Relaxed point defects in ZnGeTeO6 (P42nm)

Each is one defect in a periodic cell, named by the atoms that it adds and removes. Nearby atoms may have rearranged, and its site needn't be the most stable one. Unless it was free, the lattice is the bulk crystal's, which may come from another functional.

One interstitial O atom (Ge10O61Te10Zn10, charge -1, atomic moments summing to 0.9 μB), loosely relaxed in r2SCAN:
91
Lattice="4.5714 0 -8.9619 9.1428 4.5714 0 4.5714 -9.1428 0" pbc="T T T"
Zn 4.723 -0.09 -8.912
Zn 9.045 -0.009 -8.945
O 6.904 -0.53 -8.466
Te 11.422 -6.816 -7.474
Te 11.431 -2.256 -7.484
Te 16.011 -2.28 -7.486
Te 6.871 -2.184 -7.508
Te 11.413 2.308 -7.467
O 8.235 -8.203 -7.401
O 10.039 -5.465 -7.389
O 14.567 -5.508 -7.401
O 8.226 -3.632 -7.372
O 12.806 -3.617 -7.394
O 10.037 -0.909 -7.402
O 14.624 -0.924 -7.424
O 12.819 0.967 -7.399
O 8.373 1.127 -7.339
O 5.165 -1.163 -7.197
O 7.779 -5.919 -6.076
O 12.288 -5.844 -6.055
O 6.019 -3.269 -6.095
O 10.506 -3.195 -6.084
O 15.076 -3.222 -6.09
O 12.36 -1.313 -6.096
O 5.959 1.298 -6.114
O 10.555 1.314 -6.063
Ge 13.705 -4.561 -6.005
Ge 9.125 -4.543 -6.013
O 7.782 -1.298 -6.047
Ge 4.502 0.002 -5.977
Ge 9.148 0.033 -6.002
Ge 13.751 0.039 -6.04
O 12.177 3.311 -6.019
O 8.296 -8.266 -4.488
Zn 6.849 -6.862 -4.492
Zn 11.416 -6.855 -4.494
O 5.439 -5.423 -4.546
O 9.974 -5.412 -4.522
O 8.301 -3.704 -4.501
O 12.871 -3.701 -4.512
Zn 6.828 -2.285 -4.509
Zn 11.424 -2.276 -4.507
O 5.406 -0.827 -4.493
O 9.992 -0.835 -4.514
O 8.307 0.874 -4.5
O 12.898 0.852 -4.538
Zn 11.412 2.272 -4.483
O 9.957 3.723 -4.507
Te 4.589 -4.598 -3.034
Te 9.145 -4.564 -2.996
Te 13.701 -4.565 -2.988
O 12.391 -1.435 -2.95
Te 4.583 0.01 -2.979
Te 9.146 0.002 -2.996
O 5.929 -7.759 -2.912
O 7.78 -5.936 -2.918
O 12.322 -5.925 -2.911
O 5.914 -3.174 -2.914
O 10.52 -3.205 -2.916
O 3.24 -1.383 -2.94
O 7.794 -1.372 -2.929
O 5.919 1.409 -2.913
O 10.507 1.368 -2.932
O 3.579 -3.78 -1.684
O 5.527 -5.466 -1.617
O 10.062 -5.489 -1.59
O 12.794 -3.662 -1.567
O 8.209 -3.628 -1.605
Ge 2.335 -2.319 -1.567
O 5.577 -0.857 -1.605
O 10.096 -0.919 -1.606
O 3.615 0.926 -1.589
O 8.213 0.94 -1.604
O 10.09 3.619 -1.645
Ge 6.843 -6.829 -1.528
Ge 6.862 -2.266 -1.536
Ge 11.458 -2.293 -1.535
Ge 6.85 2.299 -1.514
O 3.601 -1.905 -0.246
O 10.582 1.517 -0.052
O 5.906 -7.551 -0.039
O 3.135 -5.995 -0.043
O 7.707 -5.989 -0.041
Zn 4.547 -4.513 -0.013
Zn 9.136 -4.545 -0.005
O 6.048 -3.137 -0.043
O 10.587 -3.122 -0.043
O 7.712 -1.412 -0.041
Zn 9.163 0.044 -0.014
O 6.014 1.435 -0.029
O 7.682 3.167 -0.032

One interstitial Zn atom (Ge10O60Te10Zn11, charge +2), loosely relaxed in r2SCAN:
91
Lattice="4.5714 0 -8.9619 9.1428 4.5714 0 4.5714 -9.1428 0" pbc="T T T"
Zn 9.147 -4.568 -8.957
Zn 9.483 -0.09 -8.958
Zn 17.95 -4.485 -8.949
Te 11.442 -2.327 -7.459
Te 15.994 -2.239 -7.457
O 5.58 -0.852 -7.49
O 8.137 0.854 -7.486
Te 11.427 2.284 -7.458
Te 11.444 -6.769 -7.424
O 10.099 -5.427 -7.367
O 14.696 -5.438 -7.381
O 8.196 -3.715 -7.369
O 12.786 -3.702 -7.391
Te 6.849 -2.374 -7.438
O 14.649 -0.865 -7.402
O 12.734 0.868 -7.393
O 8.195 -8.215 -7.336
O 10.09 -0.928 -7.343
O 7.815 -5.933 -6.055
O 5.851 -3.188 -6.059
O 10.485 -3.206 -6.059
O 15.042 -3.157 -6.072
O 7.784 -1.395 -6.085
O 12.39 -1.406 -6.074
O 5.922 1.396 -6.074
O 10.421 1.391 -6.09
O 12.438 3.179 -6.094
O 12.442 -5.954 -6.044
Ge 9.151 -4.569 -5.972
Ge 13.753 -4.545 -5.994
Ge 4.603 0.012 -6.007
Ge 9.111 -0.017 -6.008
Ge 13.68 -0.021 -6.011
O 8.274 -8.322 -4.506
Zn 6.86 -6.863 -4.484
O 5.428 -5.408 -4.523
O 10.031 -5.394 -4.496
O 8.295 -3.73 -4.499
O 12.876 -3.73 -4.503
Zn 6.853 -2.293 -4.471
Zn 11.433 -2.278 -4.481
O 5.442 -0.828 -4.521
O 9.982 -0.841 -4.521
O 8.241 0.806 -4.525
O 12.829 0.826 -4.524
Zn 6.861 2.285 -4.457
Zn 11.435 2.297 -4.503
O 10.051 3.77 -4.498
Te 4.569 -4.574 -3.026
Te 13.735 -4.554 -2.995
Te 9.178 -4.545 -2.989
Te 4.561 -0.012 -3.003
Te 9.112 -0.028 -3.008
O 5.951 -7.744 -2.872
O 7.833 -5.948 -2.931
O 5.909 -3.19 -2.919
O 10.497 -3.152 -2.902
O 3.209 -1.399 -2.888
O 7.797 -1.423 -2.903
O 12.374 -1.385 -2.916
O 5.88 1.397 -2.894
O 10.453 1.381 -2.95
O 7.845 3.178 -2.898
Ge 6.866 -6.695 -1.558
O 10.126 -5.464 -1.596
O 5.522 -5.435 -1.603
O 3.619 -3.706 -1.606
O 8.198 -3.682 -1.581
O 12.765 -3.633 -1.62
Ge 2.278 -2.444 -1.572
O 5.531 -0.939 -1.631
O 10.093 -0.884 -1.592
O 8.168 0.896 -1.612
Ge 6.868 -2.331 -1.525
Ge 11.421 -2.24 -1.523
O 3.593 0.905 -1.539
Ge 6.861 2.287 -1.536
O 10.134 3.662 -1.541
Zn 2.288 0.001 -0.25
O 5.893 -7.536 -0.016
O 3.162 -6.012 -0.022
O 7.728 -5.992 -0.021
Zn 9.193 -4.559 0.001
O 5.988 -3.129 -0.024
O 10.601 -3.105 -0.022
O 3.256 -1.606 -0.028
O 7.69 -1.463 -0.025
Zn 9.094 -0.007 -0.014
O 10.563 1.422 -0.032
O 5.983 1.502 -0.032
O 7.734 3.067 -0.03

One interstitial Te atom (Ge10O60Te11Zn10, charge +6), loosely relaxed in r2SCAN:
91
Lattice="4.5714 0 -8.9619 9.1428 4.5714 0 4.5714 -9.1428 0" pbc="T T T"
Zn 4.665 0 -8.918
Zn 9.048 -0.004 -8.88
Te 11.422 -6.684 -7.563
Te 6.862 -2.459 -7.589
Te 11.45 -2.46 -7.59
Te 15.984 -2.125 -7.581
Te 11.428 2.296 -7.579
O 8.228 -8.107 -7.481
O 10.097 -1.023 -7.47
O 10.041 -5.426 -7.412
O 14.721 -5.44 -7.381
O 8.219 -3.741 -7.414
O 12.673 0.851 -7.383
O 12.952 -3.586 -7.331
O 14.488 -0.99 -7.346
O 5.795 -0.832 -7.278
O 7.934 0.839 -7.259
O 7.767 -5.916 -6.093
O 12.399 -5.89 -6.121
O 15.319 -3.348 -6.054
O 5.869 -3.236 -6.146
O 10.514 -3.244 -6.111
O 7.853 -1.586 -6.057
O 12.146 -1.252 -6.057
O 10.433 1.46 -6.112
O 12.425 3.135 -6.114
O 10.433 -7.568 -6.043
Ge 9.139 -4.579 -5.987
Ge 13.741 -4.629 -5.972
Ge 13.7 0.055 -6.001
Ge 7.807 -8.845 -5.926
Ge 10.568 -0.269 -5.932
Te 6.857 -0.005 -5.823
O 12.738 0.798 -4.551
O 5.356 -5.369 -4.547
O 10.001 -5.381 -4.511
O 8.295 -3.778 -4.511
O 12.946 -3.756 -4.521
Zn 6.754 -2.63 -4.452
O 5.637 -0.771 -4.539
O 8.062 0.78 -4.532
O 10.087 3.757 -4.506
O 8.265 -8.224 -4.365
Zn 6.833 -6.605 -4.424
Zn 11.545 -6.526 -4.425
Zn 11.43 -2.562 -4.446
O 10.017 -0.917 -4.409
Zn 11.44 2.309 -4.43
Te 4.484 -4.605 -2.99
Te 9.151 -4.582 -2.963
O 3.317 -1.385 -2.954
O 7.776 -1.436 -2.983
O 12.332 -1.435 -2.974
Te 9.071 -0.031 -2.953
O 10.376 1.403 -2.972
O 5.967 -7.725 -2.944
O 7.829 -5.959 -2.883
Te 13.789 -4.53 -2.942
O 5.799 -3.184 -2.897
O 10.492 -3.221 -2.891
Te 4.644 0.026 -2.905
O 5.916 1.447 -2.95
O 7.906 3.192 -2.86
O 5.495 -5.497 -1.643
O 10.139 -5.472 -1.587
O 3.51 -3.699 -1.636
O 8.185 -3.665 -1.61
O 12.809 -3.635 -1.569
Ge 2.273 -2.293 -1.58
Ge 6.86 -2.305 -1.58
Ge 11.431 -2.283 -1.57
O 10.055 -0.926 -1.606
O 8.114 0.874 -1.582
O 10.193 3.704 -1.565
Ge 6.865 -6.852 -1.548
O 5.575 -0.896 -1.54
O 3.636 0.905 -1.538
Ge 6.858 2.297 -1.549
O 7.776 -5.96 -0.065
O 3.102 -5.909 -0.104
Zn 4.572 -4.573 -0.079
O 6.017 -3.227 -0.106
O 3.192 -1.571 -0.057
O 7.733 -1.537 -0.052
O 10.47 1.426 -0.083
O 5.983 -7.599 -0.039
Zn 9.216 -4.529 -0.026
O 10.58 -3.071 -0.047
Zn 9.067 -0.046 -0.023
O 5.94 1.469 -0.039
O 7.784 3.116 -0.041

One interstitial Te atom (Ge10O60Te11Zn10, charge +4), loosely relaxed in r2SCAN:
91
Lattice="4.5714 0 -8.9619 9.1428 4.5714 0 4.5714 -9.1428 0" pbc="T T T"
O 10.579 1.521 -8.955
Zn 13.594 -0.048 -8.912
O 8.006 0.992 -7.843
Te 11.343 -6.689 -7.638
Te 6.753 -2.336 -7.581
Te 11.372 -2.427 -7.544
Te 16.02 -2.31 -7.486
Te 11.469 2.451 -7.533
O 8.314 -8.165 -7.353
O 14.665 -5.398 -7.416
O 12.71 -3.752 -7.387
O 8.114 -3.671 -7.407
O 5.508 -0.881 -7.438
O 14.634 -0.918 -7.43
O 9.979 -5.445 -7.349
O 10.28 -0.82 -7.279
O 12.573 0.757 -7.217
O 12.436 -6.058 -6.148
O 7.713 -5.901 -6.065
O 10.378 -3.191 -6.102
O 15.017 -3.18 -6.098
O 5.832 -3.145 -6.096
O 7.667 -1.454 -6.113
O 6.208 1.229 -6.101
O 10.502 1.592 -6.068
O 12.444 3.249 -6.104
Ge 13.718 -4.573 -6.007
Ge 9.003 -4.529 -5.987
O 12.363 -1.462 -6.029
Ge 4.622 0.007 -6.003
Ge 13.95 -0.039 -6.01
Te 8.324 0.34 -5.997
Ge 11.231 -0.036 -5.806
O 12.645 0.703 -4.658
O 8.321 -8.285 -4.55
Zn 6.845 -6.907 -4.507
O 5.436 -5.365 -4.48
O 9.93 -5.329 -4.535
O 12.807 -3.795 -4.543
O 8.198 -3.708 -4.499
O 5.471 -0.791 -4.504
O 10.073 -0.712 -4.511
Zn 11.522 2.573 -4.459
O 9.98 3.76 -4.522
Zn 11.331 -6.634 -4.449
Zn 11.297 -2.57 -4.435
Zn 6.777 -2.318 -4.442
O 7.989 0.861 -4.119
O 5.878 -7.736 -2.966
O 7.758 -5.969 -2.961
Te 4.474 -4.606 -2.975
Te 9.057 -4.567 -2.976
Te 13.694 -4.554 -2.991
O 12.291 -1.421 -2.972
Te 4.577 0.067 -2.988
O 10.45 1.442 -2.952
O 12.359 -5.935 -2.893
O 10.373 -3.155 -2.858
O 5.763 -3.149 -2.943
O 3.292 -1.39 -2.891
O 7.855 -1.427 -2.908
Te 9.148 0.025 -2.856
O 5.839 1.496 -2.897
Ge 6.816 -6.836 -1.601
O 5.457 -5.466 -1.632
O 10.065 -5.448 -1.6
O 3.504 -3.692 -1.618
O 8.074 -3.688 -1.604
O 12.73 -3.645 -1.621
Ge 2.248 -2.262 -1.559
Ge 6.812 -2.293 -1.572
O 5.579 -0.844 -1.609
O 3.572 0.918 -1.607
O 10.114 3.707 -1.612
Ge 11.411 -2.29 -1.52
O 10.11 -0.887 -1.517
O 8.149 0.908 -1.488
Ge 6.835 2.312 -1.536
O 5.848 -7.528 -0.119
O 7.626 -5.872 -0.141
O 5.866 -3.113 -0.076
O 10.446 1.455 -0.082
O 7.769 3.182 -0.069
Zn 4.597 -9.067 -0.033
O 3.139 -6.04 -0.033
Zn 4.479 -4.576 -0.029
Zn 9.143 -4.528 -0.04
O 10.577 -3.136 -0.02
O 7.705 -1.561 -0.033
O 3.152 -1.499 -0.043
Zn 4.662 -0.044 -0.044

One interstitial Te atom (Ge10O60Te11Zn10, charge +5, atomic moments summing to 0.9 μB), loosely relaxed in r2SCAN:
91
Lattice="4.5714 0 -8.9619 9.1428 4.5714 0 4.5714 -9.1428 0" pbc="T T T"
Zn 13.581 -0.036 -8.909
O 8.106 0.99 -7.776
Te 11.348 -6.678 -7.611
Te 6.752 -2.331 -7.587
Te 11.361 -2.431 -7.54
Te 16.02 -2.31 -7.486
Te 11.439 2.454 -7.548
O 14.648 -5.395 -7.421
O 12.698 -3.756 -7.384
O 8.111 -3.658 -7.402
O 5.51 -0.883 -7.431
O 14.631 -0.907 -7.433
O 8.319 -8.169 -7.348
O 9.973 -5.448 -7.344
O 10.252 -0.805 -7.267
O 12.541 0.764 -7.203
O 12.438 -6.053 -6.133
O 7.705 -5.896 -6.065
O 10.367 -3.188 -6.096
O 15.017 -3.173 -6.098
O 5.835 -3.129 -6.097
O 7.699 -1.431 -6.094
O 6.243 1.209 -6.107
O 10.415 1.556 -6.075
O 12.413 3.23 -6.109
Ge 13.723 -4.559 -6.005
Ge 8.991 -4.525 -5.981
O 12.358 -1.474 -6.035
Ge 4.609 -0.008 -6.004
Ge 13.97 -0.038 -6
Te 8.343 0.332 -5.982
Ge 11.265 -0.026 -5.831
O 12.643 0.701 -4.667
O 8.323 -8.289 -4.555
O 10.003 -0.674 -4.588
Zn 6.851 -6.908 -4.502
Zn 11.318 -6.607 -4.458
O 5.436 -5.369 -4.47
O 9.913 -5.323 -4.535
O 12.818 -3.792 -4.538
O 8.188 -3.701 -4.496
O 5.469 -0.799 -4.513
Zn 11.514 2.567 -4.455
O 9.982 3.758 -4.526
Zn 11.307 -2.584 -4.44
Zn 6.757 -2.332 -4.434
O 8.03 0.907 -4.186
O 5.895 -7.748 -2.958
O 7.754 -5.963 -2.953
Te 4.475 -4.616 -2.963
Te 9.05 -4.559 -2.975
Te 13.704 -4.558 -2.991
O 12.264 -1.41 -2.983
Te 4.581 0.064 -2.995
O 10.459 1.427 -2.963
O 12.36 -5.934 -2.901
O 5.764 -3.161 -2.932
O 10.369 -3.147 -2.864
O 3.291 -1.388 -2.892
O 7.851 -1.402 -2.926
O 5.87 1.477 -2.917
Te 9.164 0.017 -2.847
Ge 6.828 -6.846 -1.593
O 5.447 -5.493 -1.617
O 10.058 -5.446 -1.606
O 3.504 -3.694 -1.612
O 8.074 -3.672 -1.6
O 12.742 -3.64 -1.622
Ge 2.251 -2.26 -1.561
Ge 6.809 -2.29 -1.569
O 5.584 -0.851 -1.621
O 3.599 0.921 -1.598
O 10.11 3.695 -1.61
Ge 11.413 -2.299 -1.518
O 10.109 -0.895 -1.507
O 8.153 0.916 -1.513
Ge 6.83 2.326 -1.548
O 5.912 -7.579 -0.088
O 7.644 -5.893 -0.124
O 5.861 -3.116 -0.074
Zn 4.684 -0.062 -0.058
O 10.446 1.456 -0.085
O 7.763 3.18 -0.07
Zn 4.589 -9.069 -0.032
O 3.144 -6.044 -0.031
Zn 4.471 -4.572 -0.024
Zn 9.135 -4.514 -0.043
O 10.578 -3.138 -0.019
O 3.152 -1.489 -0.04
O 7.685 -1.544 -0.022
O 6.003 1.518 -0.013

One interstitial Ge atom (Ge11O60Te10Zn10, charge +4), loosely relaxed in r2SCAN:
91
Lattice="4.5714 0 -8.9619 9.1428 4.5714 0 4.5714 -9.1428 0" pbc="T T T"
Zn 9.115 0.017 -8.859
Te 11.427 -6.685 -7.57
Te 6.81 -2.36 -7.552
Te 11.393 -2.425 -7.587
Te 15.985 -2.27 -7.495
Te 11.442 2.399 -7.531
O 8.211 -8.229 -7.395
O 10.024 -5.44 -7.405
O 14.699 -5.381 -7.399
O 8.121 -3.728 -7.41
O 12.793 -3.67 -7.405
O 10.226 -0.885 -7.366
O 14.612 -0.884 -7.417
O 5.697 -0.741 -7.301
O 12.55 0.771 -7.299
O 8.025 0.921 -7.347
O 7.785 -5.957 -6.079
O 12.387 -5.88 -6.117
O 10.431 -3.22 -6.128
O 5.789 -3.134 -6.123
O 15.032 -3.148 -6.08
O 7.823 -1.532 -6.099
O 12.288 -1.384 -6.052
O 10.427 1.568 -6.088
O 12.463 3.169 -6.101
Ge 9.076 -4.568 -6.007
Ge 13.747 -4.537 -5.997
Ge 4.443 0.034 -5.993
Ge 13.81 0.001 -6.025
O 5.96 1.419 -6.04
Ge 10.955 -0.1 -5.868
Ge 7.29 0.133 -5.851
O 5.625 -0.668 -4.626
O 12.628 0.705 -4.637
O 8.248 -8.351 -4.484
Zn 6.839 -6.844 -4.497
O 9.978 -5.356 -4.529
O 5.431 -5.33 -4.518
O 8.238 -3.761 -4.52
O 12.853 -3.756 -4.516
Zn 6.77 -2.461 -4.472
O 10.102 -0.824 -4.469
O 8.148 0.864 -4.46
Zn 11.481 2.494 -4.451
O 10.019 3.795 -4.507
Zn 11.502 -6.548 -4.435
Zn 11.331 -2.555 -4.447
Te 4.478 -4.602 -2.997
Te 9.099 -4.583 -2.985
Te 13.738 -4.524 -2.967
O 7.8 -1.4 -2.993
O 12.345 -1.449 -2.955
Te 9.127 0.013 -2.986
O 10.424 1.452 -2.974
O 5.914 -7.71 -2.935
O 7.801 -5.99 -2.944
O 12.428 -5.937 -2.857
O 10.422 -3.188 -2.869
O 5.749 -3.121 -2.948
O 3.333 -1.398 -2.912
Te 4.618 0.067 -2.946
O 5.905 1.477 -2.94
Ge 6.851 -6.831 -1.566
O 10.098 -5.46 -1.602
O 5.502 -5.447 -1.637
O 3.496 -3.704 -1.625
O 8.098 -3.681 -1.637
O 12.763 -3.642 -1.583
Ge 2.261 -2.269 -1.561
Ge 6.828 -2.273 -1.595
O 10.085 -0.884 -1.606
O 5.582 -0.837 -1.569
O 3.616 0.918 -1.558
O 8.143 0.893 -1.593
O 10.167 3.726 -1.593
Ge 11.412 -2.275 -1.531
Ge 6.851 2.302 -1.533
O 5.966 -7.577 -0.057
O 7.747 -5.948 -0.093
O 5.907 -3.135 -0.111
O 7.727 -1.547 -0.072
O 10.445 1.489 -0.064
Zn 4.634 -9.087 -0.005
O 3.127 -6.017 -0.039
Zn 4.509 -4.582 -0.05
Zn 9.174 -4.519 -0.046
O 10.552 -3.094 -0.038
O 3.167 -1.505 -0.033
Zn 9.054 -0.033 -0.025
O 5.963 1.526 -0.012
O 7.803 3.126 -0.045

One interstitial Ge atom (Ge11O60Te10Zn10, charge +2), loosely relaxed in r2SCAN:
91
Lattice="4.5714 0 -8.9619 9.1428 4.5714 0 4.5714 -9.1428 0" pbc="T T T"
Zn 13.675 -0.007 -8.952
Zn 9.122 -4.591 -8.94
Te 11.485 -6.866 -7.528
Te 6.804 -2.269 -7.509
Te 11.443 -2.335 -7.479
Te 15.967 -2.241 -7.494
Te 11.431 2.29 -7.53
O 8.271 -8.112 -7.422
O 10.013 -5.591 -7.356
O 14.644 -5.501 -7.441
O 8.281 -3.581 -7.36
O 12.875 -3.606 -7.419
O 10.005 -1.021 -7.402
O 14.541 -0.965 -7.407
O 5.414 -0.88 -7.382
O 8.306 0.919 -7.395
O 12.778 0.928 -7.409
O 7.715 -5.853 -6.081
O 12.434 -5.859 -6.148
O 5.853 -3.283 -6.11
O 10.567 -3.299 -6.07
O 15.129 -3.235 -6.077
O 12.294 -1.338 -6.069
Ge 4.399 0.02 -6.073
Ge 9.305 -0.001 -6.052
O 10.544 1.353 -6.099
O 12.305 3.232 -6.095
Ge 9.133 -4.573 -6.029
Ge 13.793 -4.536 -6.033
Ge 13.64 -0.029 -6.004
O 7.714 -1.088 -5.808
O 6.018 1.159 -5.847
Ge 6.858 0.038 -4.578
O 8.241 -8.335 -4.52
Zn 6.854 -6.794 -4.506
Zn 11.567 -6.292 -4.532
O 9.877 -5.471 -4.521
O 5.362 -5.42 -4.496
O 8.389 -3.661 -4.52
O 12.902 -3.727 -4.517
Zn 6.727 -2.771 -4.502
Zn 11.433 -2.329 -4.49
O 5.336 -0.982 -4.499
O 10.055 -0.789 -4.505
O 12.844 0.864 -4.498
O 8.395 1.031 -4.482
Zn 11.421 2.289 -4.513
O 10.004 3.717 -4.522
O 6.047 1.15 -3.151
O 7.657 -1.123 -3.147
Te 4.49 -4.598 -2.974
Te 9.137 -4.561 -2.984
Te 13.787 -4.53 -2.997
Te 4.433 -0.005 -2.951
O 6.014 -7.773 -2.938
O 12.375 -5.889 -2.874
O 7.707 -5.844 -2.926
O 10.57 -3.283 -2.919
O 5.904 -3.239 -2.859
O 3.143 -1.364 -2.923
O 12.256 -1.355 -2.909
Te 9.271 0.006 -2.943
O 10.573 1.359 -2.91
O 10.041 -5.619 -1.656
O 5.424 -5.537 -1.587
O 3.635 -3.622 -1.57
O 12.854 -3.595 -1.602
O 8.243 -3.51 -1.644
O 10 -1.039 -1.577
O 5.45 -0.947 -1.609
O 8.254 0.948 -1.609
O 3.7 1.046 -1.596
O 10.072 3.631 -1.606
Ge 6.832 -6.791 -1.542
Ge 2.283 -2.283 -1.503
Ge 6.768 -2.308 -1.492
Ge 11.448 -2.337 -1.519
Ge 6.928 2.296 -1.535
O 6.061 -7.732 -0.086
O 7.695 -5.948 -0.071
O 3.103 -1.382 -0.083
O 7.629 -1.414 -0.062
O 6.045 1.413 -0.096
O 10.558 1.426 -0.057
O 7.72 3.159 -0.056
Zn 4.594 -9.125 -0.03
O 3.078 -5.962 -0.046
Zn 9.157 -4.562 -0.034
O 6.014 -3.202 -0.019
O 10.619 -3.181 -0.048
Zn 4.588 -0.011 -0.009

One interstitial Ge atom (Ge11O60Te10Zn10, charge +3, atomic moments summing to 0.9 μB), loosely relaxed in r2SCAN:
91
Lattice="4.5714 0 -8.9619 9.1428 4.5714 0 4.5714 -9.1428 0" pbc="T T T"
Zn 13.676 -0.005 -8.952
Zn 9.116 -4.575 -8.933
Te 11.479 -6.862 -7.51
Te 6.8 -2.26 -7.487
Te 11.447 -2.337 -7.485
Te 15.969 -2.24 -7.494
Te 11.434 2.29 -7.53
O 8.291 -8.104 -7.424
O 10.002 -5.611 -7.353
O 14.632 -5.511 -7.436
O 12.891 -3.598 -7.414
O 9.995 -1.03 -7.413
O 14.53 -0.97 -7.399
O 5.436 -0.897 -7.377
O 8.289 0.927 -7.392
O 12.795 0.938 -7.404
O 8.266 -3.522 -7.348
O 12.41 -5.872 -6.146
O 7.706 -5.825 -6.093
O 5.883 -3.258 -6.121
O 10.571 -3.319 -6.086
O 15.152 -3.242 -6.074
O 12.275 -1.329 -6.072
Ge 4.39 0.018 -6.077
Ge 9.317 0 -6.073
O 10.554 1.345 -6.103
O 12.299 3.24 -6.098
Ge 9.133 -4.569 -6.026
Ge 13.797 -4.538 -6.033
Ge 13.636 -0.029 -6.007
O 7.678 -1.148 -5.889
O 6.037 1.179 -5.894
Ge 6.852 0.026 -4.59
O 8.262 -8.304 -4.526
Zn 6.857 -6.779 -4.501
Zn 11.558 -6.279 -4.512
O 9.854 -5.494 -4.522
O 5.366 -5.41 -4.502
O 12.905 -3.732 -4.52
O 8.41 -3.642 -4.521
Zn 6.729 -2.789 -4.485
Zn 11.43 -2.342 -4.498
O 5.328 -0.963 -4.524
O 10.021 -0.825 -4.526
O 12.859 0.881 -4.505
O 8.391 0.986 -4.525
Zn 11.425 2.287 -4.507
O 10 3.705 -4.522
O 7.643 -1.144 -3.171
O 6.062 1.164 -3.16
Te 4.488 -4.595 -2.971
Te 9.139 -4.562 -2.984
Te 13.796 -4.534 -2.993
O 6.038 -7.786 -2.93
O 12.387 -5.898 -2.869
O 7.688 -5.822 -2.913
O 10.589 -3.301 -2.917
O 5.903 -3.243 -2.851
O 3.133 -1.351 -2.907
O 12.236 -1.334 -2.917
Te 4.424 0.007 -2.948
Te 9.279 -0.006 -2.947
O 10.577 1.348 -2.906
O 10.032 -5.631 -1.657
O 5.402 -5.549 -1.582
O 3.637 -3.607 -1.564
O 12.874 -3.581 -1.606
O 8.26 -3.496 -1.647
O 9.989 -1.059 -1.578
O 5.447 -0.937 -1.617
O 8.253 0.929 -1.621
O 3.71 1.065 -1.585
O 10.077 3.628 -1.594
Ge 6.827 -6.786 -1.527
Ge 2.277 -2.284 -1.488
Ge 6.773 -2.299 -1.498
Ge 11.455 -2.337 -1.519
Ge 6.926 2.285 -1.537
O 7.677 -5.94 -0.052
O 7.624 -1.407 -0.065
O 6.055 1.402 -0.092
O 7.719 3.155 -0.055
Zn 4.586 -9.126 -0.029
O 6.069 -7.739 -0.043
O 3.069 -5.947 -0.041
Zn 9.159 -4.566 -0.037
O 6.023 -3.206 -0.021
O 10.636 -3.188 -0.044
O 3.091 -1.38 -0.019
Zn 4.591 -0.006 -0.008
O 10.568 1.429 -0.03

O in place of one Zn atom (Ge10O61Te10Zn9, charge +2), loosely relaxed in r2SCAN:
90
Lattice="4.5714 0 -8.9619 9.1428 4.5714 0 4.5714 -9.1428 0" pbc="T T T"
O 8.257 -8.245 -7.48
Te 6.888 -2.31 -7.509
Te 11.433 -2.285 -7.487
Te 15.963 -2.247 -7.518
O 5.454 -0.901 -7.479
Te 11.426 -6.877 -7.448
O 10.074 -5.502 -7.403
O 14.617 -5.494 -7.407
O 8.233 -3.675 -7.393
O 12.805 -3.663 -7.397
O 10.063 -0.905 -7.406
O 14.624 -0.887 -7.4
O 8.245 0.925 -7.418
O 12.788 0.935 -7.399
Te 11.435 2.306 -7.444
O 7.823 -5.975 -6.121
O 12.358 -5.934 -6.072
O 5.896 -3.163 -6.106
O 10.504 -3.211 -6.086
O 15.115 -3.244 -6.118
O 12.362 -1.356 -6.087
O 7.751 -1.325 -6.11
O 5.923 1.326 -6.077
O 10.503 1.367 -6.071
O 12.364 3.243 -6.069
Ge 9.17 -4.574 -6.014
Ge 13.711 -4.581 -6.003
Ge 4.58 -0.009 -6.024
Ge 9.154 0.009 -6.018
Ge 13.692 0.011 -6.012
O 8.298 -8.295 -4.538
Zn 6.864 -6.859 -4.521
Zn 11.429 -6.854 -4.489
O 5.437 -5.409 -4.542
O 9.998 -5.418 -4.52
O 8.304 -3.726 -4.53
O 12.886 -3.713 -4.503
Zn 6.863 -2.288 -4.5
Zn 11.432 -2.283 -4.495
O 5.41 -0.863 -4.527
O 9.991 -0.839 -4.516
O 12.857 0.832 -4.506
O 8.296 0.856 -4.531
Zn 11.436 2.283 -4.477
O 9.994 3.718 -4.504
Te 4.598 -4.584 -3.008
Te 9.144 -4.575 -3.005
Te 13.728 -4.574 -2.985
Te 4.573 0.005 -3.012
Te 9.124 0.014 -3.009
O 5.945 -7.786 -2.933
O 7.778 -5.943 -2.944
O 12.344 -5.909 -2.916
O 5.945 -3.204 -2.923
O 10.558 -3.229 -2.901
O 7.778 -1.369 -2.925
O 12.385 -1.424 -2.903
O 3.171 -1.345 -2.899
O 5.939 1.373 -2.935
O 10.487 1.41 -2.9
Ge 6.865 -6.865 -1.58
O 5.523 -5.514 -1.607
O 10.056 -5.512 -1.592
O 3.652 -3.67 -1.612
O 8.218 -3.648 -1.602
O 5.503 -0.922 -1.608
O 10.064 -0.901 -1.612
O 3.657 0.942 -1.601
O 8.197 0.948 -1.61
Ge 6.855 2.299 -1.569
O 12.822 -3.641 -1.51
Ge 2.327 -2.324 -1.518
Ge 6.86 -2.284 -1.536
Ge 11.385 -2.239 -1.522
O 10.064 3.651 -1.53
O 3.112 -5.984 -0.051
O 10.551 -3.116 -0.05
O 6.005 -7.727 -0.047
O 7.668 -6.058 -0.046
Zn 4.598 -4.583 -0.014
Zn 9.121 -4.578 -0.013
O 13.697 -4.54 -0.01
O 6.016 -3.133 -0.042
O 3.167 -1.454 -0.047
O 7.708 -1.436 -0.043
Zn 4.598 0.004 -0.022
Zn 9.116 0.027 -0.018
O 10.606 1.418 -0.045
O 6.049 1.485 -0.041
O 7.708 3.163 -0.042
